Relaxed structures from a DFT study of SiH4 adsorbed on Si-terminated CoSi2(111) precovered with 16.1 Si per nm²

They can include metastable forms and reference structures, such as a clean host or a free molecule. Learned potentials proposed many of the starting structures, and made any amorphous part.

A slab (Co36H4Si91), relaxed in rev-vdW-DF2 with the first 54 atoms held:
131
Lattice="11.3475 0 0 -5.6737 9.8272 0 0 0 30" pbc="T T F"
Si 0 2.184 6
Si 3.783 2.184 6
Si 7.565 2.184 6
Si -1.891 5.46 6
Si 1.891 5.46 6
Si 5.674 5.46 6
Si -3.782 8.735 6
Si 0 8.735 6
Si 3.783 8.735 6
Co 1.891 1.092 6.772
Co 5.674 1.092 6.772
Co 9.456 1.092 6.772
Co 0 4.368 6.772
Co 3.783 4.368 6.772
Co 7.565 4.368 6.772
Co -1.891 7.643 6.772
Co 1.891 7.643 6.772
Co 5.674 7.643 6.772
Si 0 0 7.544
Si 3.783 0 7.544
Si 7.565 0 7.544
Si -1.891 3.276 7.544
Si 1.891 3.276 7.544
Si 5.674 3.276 7.544
Si -3.783 6.552 7.544
Si 0 6.552 7.544
Si 3.783 6.552 7.544
Si 1.891 1.092 9.088
Si 5.674 1.092 9.088
Si 9.456 1.092 9.088
Si 0 4.368 9.088
Si 3.783 4.368 9.088
Si 7.565 4.368 9.088
Si -1.891 7.643 9.088
Si 1.891 7.643 9.088
Si 5.674 7.643 9.088
Co 0 0 9.861
Co 3.783 0 9.861
Co 7.565 0 9.861
Co -1.891 3.276 9.861
Co 1.891 3.276 9.861
Co 5.674 3.276 9.861
Co -3.783 6.552 9.861
Co 0 6.552 9.861
Co 3.783 6.552 9.861
Si 0 2.184 10.633
Si 3.783 2.184 10.633
Si 7.565 2.184 10.633
Si -1.891 5.46 10.633
Si 1.891 5.46 10.633
Si 5.674 5.46 10.633
Si -3.782 8.735 10.633
Si 0 8.735 10.633
Si 3.783 8.735 10.633
Si -1.856 3.256 12.183
Si 1.927 3.256 12.184
Si 5.709 3.256 12.183
Si -3.748 6.531 12.183
Si 0.035 6.53 12.184
Si 3.818 6.531 12.183
Si -5.638 9.807 12.184
Si -1.856 9.807 12.184
Si 1.927 9.808 12.184
Co 0.029 2.167 12.947
Co 3.812 2.167 12.947
Co 7.595 2.167 12.948
Co -1.862 5.442 12.949
Co 1.921 5.442 12.947
Co -3.753 8.719 12.948
Co 0.03 8.718 12.945
Co 3.812 8.719 12.947
Co 5.703 5.442 12.95
Si 1.914 1.079 13.71
Si 5.697 1.079 13.708
Si 9.479 1.079 13.71
Si 0.023 4.354 13.71
Si 3.805 4.355 13.71
Si 7.588 4.354 13.711
Si -1.868 7.63 13.708
Si 1.914 7.63 13.708
Si 5.696 7.63 13.71
Si 0.03 2.167 15.25
Si 3.812 2.167 15.25
Si 1.921 5.443 15.249
Si -3.753 8.719 15.25
Si 0.03 8.719 15.247
Si 3.811 8.719 15.249
Si 7.595 2.167 15.251
Si -1.862 5.442 15.251
Si 5.703 5.442 15.253
Co 5.701 1.075 16.048
Co 0.028 4.352 16.05
Co -1.862 7.629 16.047
Co 1.918 7.628 16.049
Co 1.919 1.076 16.051
Co 9.484 1.076 16.05
Co 3.809 4.351 16.051
Co 7.593 4.35 16.055
Co 5.7 7.629 16.05
Si -1.866 3.261 16.779
Si 1.915 3.261 16.778
Si 5.697 3.26 16.777
Si -3.758 6.539 16.772
Si 0.024 6.537 16.776
Si 3.805 6.538 16.776
Si -5.649 9.814 16.778
Si -1.867 9.814 16.776
Si 1.916 9.813 16.776
Si 1.921 1.075 18.376
Si 5.704 1.071 18.372
Si 9.486 1.074 18.375
Si 7.596 4.349 18.379
Si 0.031 4.352 18.374
Si 3.811 4.352 18.375
Si -1.853 7.632 18.37
Si 1.919 7.628 18.373
Si 5.699 7.63 18.374
Si -1.859 3.258 19.41
Si 1.92 3.26 19.413
Si 5.7 3.254 19.403
Si -3.748 6.543 19.386
Si 0.03 6.536 19.414
Si 3.809 6.537 19.407
Si -5.645 9.813 19.415
Si -1.861 9.812 19.414
Si 1.92 9.811 19.413
H 7.701 4.382 21.964
H 5.667 5.716 22.104
Si 6.942 5.363 22.795
H -3.586 6.593 22.988
H 6.633 4.751 24.12

A slab (Co36H4Si91), relaxed in rev-vdW-DF2 with the first 54 atoms held:
131
Lattice="11.3475 0 0 -5.6737 9.8272 0 0 0 30" pbc="T T F"
Si 0 2.184 6
Si 3.783 2.184 6
Si 7.565 2.184 6
Si -1.891 5.46 6
Si 1.891 5.46 6
Si 5.674 5.46 6
Si -3.782 8.735 6
Si 0 8.735 6
Si 3.783 8.735 6
Co 1.891 1.092 6.772
Co 5.674 1.092 6.772
Co 9.456 1.092 6.772
Co 0 4.368 6.772
Co 3.783 4.368 6.772
Co 7.565 4.368 6.772
Co -1.891 7.643 6.772
Co 1.891 7.643 6.772
Co 5.674 7.643 6.772
Si 0 0 7.544
Si 3.783 0 7.544
Si 7.565 0 7.544
Si -1.891 3.276 7.544
Si 1.891 3.276 7.544
Si 5.674 3.276 7.544
Si -3.783 6.552 7.544
Si 0 6.552 7.544
Si 3.783 6.552 7.544
Si 1.891 1.092 9.088
Si 5.674 1.092 9.088
Si 9.456 1.092 9.088
Si 0 4.368 9.088
Si 3.783 4.368 9.088
Si 7.565 4.368 9.088
Si -1.891 7.643 9.088
Si 1.891 7.643 9.088
Si 5.674 7.643 9.088
Co 0 0 9.861
Co 3.783 0 9.861
Co 7.565 0 9.861
Co -1.891 3.276 9.861
Co 1.891 3.276 9.861
Co 5.674 3.276 9.861
Co -3.783 6.552 9.861
Co 0 6.552 9.861
Co 3.783 6.552 9.861
Si 0 2.184 10.633
Si 3.783 2.184 10.633
Si 7.565 2.184 10.633
Si -1.891 5.46 10.633
Si 1.891 5.46 10.633
Si 5.674 5.46 10.633
Si -3.782 8.735 10.633
Si 0 8.735 10.633
Si 3.783 8.735 10.633
Si -1.857 3.255 12.184
Si 1.927 3.255 12.184
Si 5.708 3.255 12.183
Si -3.748 6.531 12.184
Si 0.035 6.532 12.184
Si 3.818 6.531 12.184
Si -5.638 9.807 12.184
Si -1.856 9.808 12.183
Si 1.926 9.807 12.183
Co 0.029 2.167 12.947
Co 7.594 2.166 12.948
Co -1.862 5.442 12.945
Co 1.921 5.443 12.947
Co 5.703 5.443 12.947
Co -3.753 8.719 12.947
Co 0.03 8.719 12.949
Co 3.812 8.718 12.947
Co 3.812 2.167 12.95
Si 1.914 1.079 13.71
Si 5.696 1.079 13.711
Si 9.479 1.079 13.71
Si 0.023 4.355 13.708
Si 3.805 4.354 13.71
Si 7.588 4.354 13.708
Si -1.868 7.63 13.708
Si 1.914 7.63 13.71
Si 5.696 7.63 13.71
Si 0.029 2.168 15.249
Si -1.862 5.442 15.247
Si 1.921 5.443 15.249
Si 5.703 5.443 15.25
Si -3.753 8.719 15.25
Si 3.812 8.718 15.25
Si 3.812 2.167 15.253
Si 7.595 2.167 15.251
Si 0.03 8.719 15.251
Co 9.484 1.076 16.05
Co 0.027 4.353 16.049
Co 7.593 4.353 16.048
Co -1.864 7.625 16.047
Co 1.919 7.627 16.05
Co 1.917 1.077 16.05
Co 5.703 1.077 16.055
Co 3.81 4.353 16.051
Co 5.701 7.628 16.051
Si -1.867 3.262 16.776
Si 1.915 3.263 16.776
Si 5.699 3.264 16.777
Si -3.759 6.538 16.776
Si 0.025 6.538 16.776
Si 3.807 6.538 16.778
Si -5.65 9.813 16.778
Si -1.868 9.812 16.772
Si 1.917 9.813 16.779
Si 1.915 1.076 18.374
Si 5.705 1.075 18.379
Si 9.487 1.075 18.374
Si 0.027 4.351 18.373
Si 3.81 4.352 18.375
Si 7.598 4.352 18.372
Si -1.862 7.617 18.37
Si 1.92 7.624 18.374
Si 5.703 7.626 18.375
Si -1.863 3.259 19.412
Si 1.917 3.261 19.407
Si 5.706 3.264 19.403
Si -3.754 6.533 19.414
Si 0.029 6.534 19.414
Si 3.811 6.535 19.413
Si -5.646 9.809 19.415
Si -1.867 9.802 19.386
Si 1.923 9.808 19.41
H 5.737 0.962 21.962
H 3.574 2.074 22.097
Si 4.51 1.143 22.794
H -1.829 9.651 22.995
H 4.891 1.721 24.115

A slab (Co36H4Si91), relaxed in rev-vdW-DF2 with the first 54 atoms held:
131
Lattice="11.3475 0 0 -5.6737 9.8272 0 0 0 30" pbc="T T F"
Si 0 2.184 6
Si 3.783 2.184 6
Si 7.565 2.184 6
Si -1.891 5.46 6
Si 1.891 5.46 6
Si 5.674 5.46 6
Si -3.782 8.735 6
Si 0 8.735 6
Si 3.783 8.735 6
Co 1.891 1.092 6.772
Co 5.674 1.092 6.772
Co 9.456 1.092 6.772
Co 0 4.368 6.772
Co 3.783 4.368 6.772
Co 7.565 4.368 6.772
Co -1.891 7.643 6.772
Co 1.891 7.643 6.772
Co 5.674 7.643 6.772
Si 0 0 7.544
Si 3.783 0 7.544
Si 7.565 0 7.544
Si -1.891 3.276 7.544
Si 1.891 3.276 7.544
Si 5.674 3.276 7.544
Si -3.783 6.552 7.544
Si 0 6.552 7.544
Si 3.783 6.552 7.544
Si 1.891 1.092 9.088
Si 5.674 1.092 9.088
Si 9.456 1.092 9.088
Si 0 4.368 9.088
Si 3.783 4.368 9.088
Si 7.565 4.368 9.088
Si -1.891 7.643 9.088
Si 1.891 7.643 9.088
Si 5.674 7.643 9.088
Co 0 0 9.861
Co 3.783 0 9.861
Co 7.565 0 9.861
Co -1.891 3.276 9.861
Co 1.891 3.276 9.861
Co 5.674 3.276 9.861
Co -3.783 6.552 9.861
Co 0 6.552 9.861
Co 3.783 6.552 9.861
Si 0 2.184 10.633
Si 3.783 2.184 10.633
Si 7.565 2.184 10.633
Si -1.891 5.46 10.633
Si 1.891 5.46 10.633
Si 5.674 5.46 10.633
Si -3.782 8.735 10.633
Si 0 8.735 10.633
Si 3.783 8.735 10.633
Si -1.856 3.256 12.183
Si 1.926 3.256 12.183
Si 5.709 3.256 12.184
Si -3.747 6.531 12.184
Si 0.035 6.531 12.183
Si 3.817 6.531 12.184
Si -5.639 9.808 12.184
Si -1.856 9.807 12.184
Si 1.927 9.807 12.184
Co 0.029 2.167 12.948
Co 3.812 2.167 12.947
Co 7.594 2.167 12.947
Co -1.861 5.442 12.949
Co 5.703 5.442 12.947
Co -3.753 8.718 12.945
Co 0.03 8.719 12.948
Co 3.812 8.718 12.947
Co 1.92 5.442 12.95
Si 1.914 1.079 13.708
Si 5.697 1.079 13.71
Si 9.479 1.079 13.71
Si 0.023 4.354 13.711
Si 3.805 4.355 13.71
Si 7.588 4.354 13.71
Si -1.868 7.63 13.708
Si 1.914 7.63 13.71
Si 5.696 7.63 13.709
Si 3.812 2.167 15.249
Si 7.594 2.167 15.25
Si 5.703 5.443 15.249
Si -3.754 8.719 15.247
Si 0.03 8.719 15.25
Si 3.813 8.719 15.249
Si 0.029 2.167 15.251
Si -1.862 5.442 15.251
Si 1.921 5.443 15.253
Co 1.919 1.075 16.048
Co -1.866 7.629 16.047
Co 5.702 7.628 16.049
Co 5.701 1.076 16.051
Co 9.483 1.076 16.05
Co 0.027 4.35 16.055
Co 3.811 4.352 16.051
Co 7.592 4.352 16.05
Co 1.92 7.629 16.05
Si -1.868 3.261 16.779
Si 1.917 3.26 16.777
Si 5.698 3.262 16.778
Si -3.759 6.537 16.776
Si 0.024 6.539 16.772
Si 3.808 6.538 16.776
Si -5.65 9.813 16.776
Si -1.867 9.814 16.776
Si 1.915 9.814 16.778
Si 1.921 1.071 18.372
Si 5.703 1.075 18.375
Si 9.486 1.074 18.375
Si 0.029 4.349 18.378
Si 3.814 4.351 18.375
Si 7.593 4.352 18.375
Si -1.87 7.632 18.37
Si 1.925 7.63 18.374
Si 5.705 7.628 18.373
Si -1.865 3.258 19.409
Si 1.924 3.254 19.403
Si 5.703 3.26 19.413
Si -3.755 6.536 19.414
Si 0.024 6.543 19.386
Si 3.814 6.536 19.408
Si -5.645 9.811 19.413
Si -1.863 9.812 19.414
Si 1.92 9.813 19.415
H -0.097 4.378 21.973
H 1.939 5.709 22.11
Si 0.662 5.362 22.801
H -0.156 6.594 22.987
H 0.968 4.755 24.129

A slab (Co36H4Si91), relaxed in rev-vdW-DF2 with the first 54 atoms held:
131
Lattice="11.3475 0 0 -5.6737 9.8272 0 0 0 30" pbc="T T F"
Si 0 2.184 6
Si 3.783 2.184 6
Si 7.565 2.184 6
Si -1.891 5.46 6
Si 1.891 5.46 6
Si 5.674 5.46 6
Si -3.782 8.735 6
Si 0 8.735 6
Si 3.783 8.735 6
Co 1.891 1.092 6.772
Co 5.674 1.092 6.772
Co 9.456 1.092 6.772
Co 0 4.368 6.772
Co 3.783 4.368 6.772
Co 7.565 4.368 6.772
Co -1.891 7.643 6.772
Co 1.891 7.643 6.772
Co 5.674 7.643 6.772
Si 0 0 7.544
Si 3.783 0 7.544
Si 7.565 0 7.544
Si -1.891 3.276 7.544
Si 1.891 3.276 7.544
Si 5.674 3.276 7.544
Si -3.783 6.552 7.544
Si 0 6.552 7.544
Si 3.783 6.552 7.544
Si 1.891 1.092 9.088
Si 5.674 1.092 9.088
Si 9.456 1.092 9.088
Si 0 4.368 9.088
Si 3.783 4.368 9.088
Si 7.565 4.368 9.088
Si -1.891 7.643 9.088
Si 1.891 7.643 9.088
Si 5.674 7.643 9.088
Co 0 0 9.861
Co 3.783 0 9.861
Co 7.565 0 9.861
Co -1.891 3.276 9.861
Co 1.891 3.276 9.861
Co 5.674 3.276 9.861
Co -3.783 6.552 9.861
Co 0 6.552 9.861
Co 3.783 6.552 9.861
Si 0 2.184 10.633
Si 3.783 2.184 10.633
Si 7.565 2.184 10.633
Si -1.891 5.46 10.633
Si 1.891 5.46 10.633
Si 5.674 5.46 10.633
Si -3.782 8.735 10.633
Si 0 8.735 10.633
Si 3.783 8.735 10.633
Si -1.855 3.255 12.184
Si 1.926 3.255 12.183
Si 5.708 3.255 12.184
Si -3.747 6.532 12.184
Si 0.035 6.531 12.184
Si 3.817 6.531 12.184
Si -5.638 9.807 12.183
Si -1.856 9.807 12.183
Si 1.926 9.807 12.184
Co 3.812 2.166 12.948
Co 7.594 2.167 12.947
Co -1.862 5.443 12.947
Co 1.92 5.443 12.947
Co 5.703 5.442 12.945
Co -3.753 8.719 12.949
Co 0.029 8.718 12.947
Co 3.812 8.718 12.947
Co 0.03 2.167 12.95
Si 1.914 1.079 13.711
Si 5.696 1.079 13.71
Si 9.479 1.079 13.71
Si 0.023 4.354 13.71
Si 3.805 4.354 13.708
Si 7.588 4.354 13.708
Si -1.868 7.63 13.71
Si 1.914 7.63 13.71
Si 5.696 7.63 13.708
Si 7.594 2.167 15.249
Si -1.862 5.442 15.249
Si 1.92 5.442 15.25
Si 5.703 5.442 15.247
Si 0.029 8.718 15.249
Si 3.812 8.718 15.25
Si 0.03 2.167 15.253
Si 3.812 2.167 15.251
Si -3.753 8.719 15.251
Co 5.702 1.076 16.05
Co 9.482 1.077 16.05
Co 3.811 4.353 16.048
Co 7.592 4.352 16.049
Co -1.864 7.627 16.05
Co 5.701 7.625 16.047
Co 1.92 1.077 16.055
Co 0.027 4.353 16.051
Co 1.919 7.628 16.051
Si -1.868 3.263 16.776
Si 1.916 3.263 16.777
Si 5.698 3.262 16.776
Si -3.758 6.537 16.776
Si 0.024 6.538 16.778
Si 3.806 6.537 16.776
Si -5.65 9.812 16.772
Si -1.866 9.813 16.779
Si 1.915 9.813 16.778
Si 1.923 1.075 18.379
Si 5.704 1.075 18.374
Si 9.48 1.076 18.374
Si 0.028 4.351 18.375
Si 3.815 4.352 18.372
Si 7.592 4.351 18.373
Si -1.862 7.624 18.374
Si 1.921 7.626 18.375
Si 5.703 7.617 18.37
Si -1.865 3.26 19.407
Si 1.923 3.264 19.403
Si 5.702 3.259 19.412
Si -3.754 6.533 19.413
Si 0.028 6.535 19.413
Si 3.811 6.533 19.414
Si -5.65 9.802 19.386
Si -1.859 9.808 19.41
Si 1.919 9.809 19.415
H 1.948 0.96 21.966
H -0.22 2.063 22.107
Si 0.721 1.134 22.8
H 5.735 9.639 22.998
H 1.102 1.709 24.122

A slab (Co36H4Si91), relaxed in rev-vdW-DF2 with the first 54 atoms held:
131
Lattice="11.3475 0 0 -5.6737 9.8272 0 0 0 30" pbc="T T F"
Si 0 2.184 6
Si 3.783 2.184 6
Si 7.565 2.184 6
Si -1.891 5.46 6
Si 1.891 5.46 6
Si 5.674 5.46 6
Si -3.782 8.735 6
Si 0 8.735 6
Si 3.783 8.735 6
Co 1.891 1.092 6.772
Co 5.674 1.092 6.772
Co 9.456 1.092 6.772
Co 0 4.368 6.772
Co 3.783 4.368 6.772
Co 7.565 4.368 6.772
Co -1.891 7.643 6.772
Co 1.891 7.643 6.772
Co 5.674 7.643 6.772
Si 0 0 7.544
Si 3.783 0 7.544
Si 7.565 0 7.544
Si -1.891 3.276 7.544
Si 1.891 3.276 7.544
Si 5.674 3.276 7.544
Si -3.783 6.552 7.544
Si 0 6.552 7.544
Si 3.783 6.552 7.544
Si 1.891 1.092 9.088
Si 5.674 1.092 9.088
Si 9.456 1.092 9.088
Si 0 4.368 9.088
Si 3.783 4.368 9.088
Si 7.565 4.368 9.088
Si -1.891 7.643 9.088
Si 1.891 7.643 9.088
Si 5.674 7.643 9.088
Co 0 0 9.861
Co 3.783 0 9.861
Co 7.565 0 9.861
Co -1.891 3.276 9.861
Co 1.891 3.276 9.861
Co 5.674 3.276 9.861
Co -3.783 6.552 9.861
Co 0 6.552 9.861
Co 3.783 6.552 9.861
Si 0 2.184 10.633
Si 3.783 2.184 10.633
Si 7.565 2.184 10.633
Si -1.891 5.46 10.633
Si 1.891 5.46 10.633
Si 5.674 5.46 10.633
Si -3.782 8.735 10.633
Si 0 8.735 10.633
Si 3.783 8.735 10.633
Si -1.856 3.255 12.184
Si 1.926 3.256 12.183
Si 5.708 3.255 12.183
Si -3.748 6.532 12.184
Si 0.035 6.532 12.184
Si 3.817 6.532 12.184
Si -5.639 9.807 12.184
Si -1.857 9.808 12.183
Si 1.926 9.807 12.184
Co 0.029 2.167 12.949
Co 7.594 2.167 12.947
Co -1.862 5.443 12.945
Co 1.921 5.443 12.948
Co 5.703 5.443 12.947
Co -3.754 8.719 12.948
Co 0.029 8.719 12.947
Co 3.811 8.719 12.947
Co 3.811 2.167 12.95
Si 1.914 1.079 13.712
Si 5.696 1.079 13.71
Si 9.479 1.079 13.71
Si 0.022 4.355 13.708
Si 3.805 4.355 13.71
Si 7.587 4.355 13.709
Si -1.869 7.631 13.708
Si 1.914 7.631 13.71
Si 5.696 7.631 13.71
Si 7.594 2.167 15.249
Si -1.863 5.443 15.247
Si 1.92 5.443 15.25
Si 5.703 5.443 15.249
Si 0.029 8.719 15.25
Si 3.812 8.719 15.25
Si 0.029 2.167 15.251
Si 3.811 2.167 15.253
Si -3.754 8.718 15.251
Co 0.025 4.354 16.047
Co 7.593 4.353 16.049
Co -1.864 7.627 16.048
Co 5.7 7.627 16.05
Co 1.918 1.075 16.055
Co 5.702 1.076 16.051
Co 9.483 1.077 16.05
Co 3.811 4.354 16.05
Co 1.918 7.628 16.051
Si -1.868 3.262 16.776
Si 1.914 3.263 16.772
Si 5.699 3.263 16.776
Si -3.759 6.538 16.776
Si 0.024 6.539 16.776
Si 3.806 6.539 16.778
Si -5.651 9.813 16.779
Si -1.867 9.812 16.777
Si 1.915 9.813 16.778
Si 1.92 1.073 18.379
Si 5.705 1.076 18.375
Si 9.484 1.077 18.375
Si 0.021 4.356 18.371
Si 3.816 4.355 18.374
Si 7.596 4.353 18.373
Si -1.862 7.623 18.372
Si 1.92 7.627 18.375
Si 5.703 7.626 18.375
Si -1.864 3.26 19.414
Si 1.915 3.268 19.386
Si 5.705 3.261 19.407
Si -3.754 6.536 19.413
Si 0.028 6.537 19.414
Si 3.811 6.537 19.415
Si -5.649 9.81 19.409
Si -1.859 9.806 19.404
Si 1.92 9.811 19.413
H 1.792 1.102 21.976
H 3.835 2.423 22.116
Si 2.558 2.077 22.808
H 1.747 3.311 23.005
H 2.863 1.461 24.132
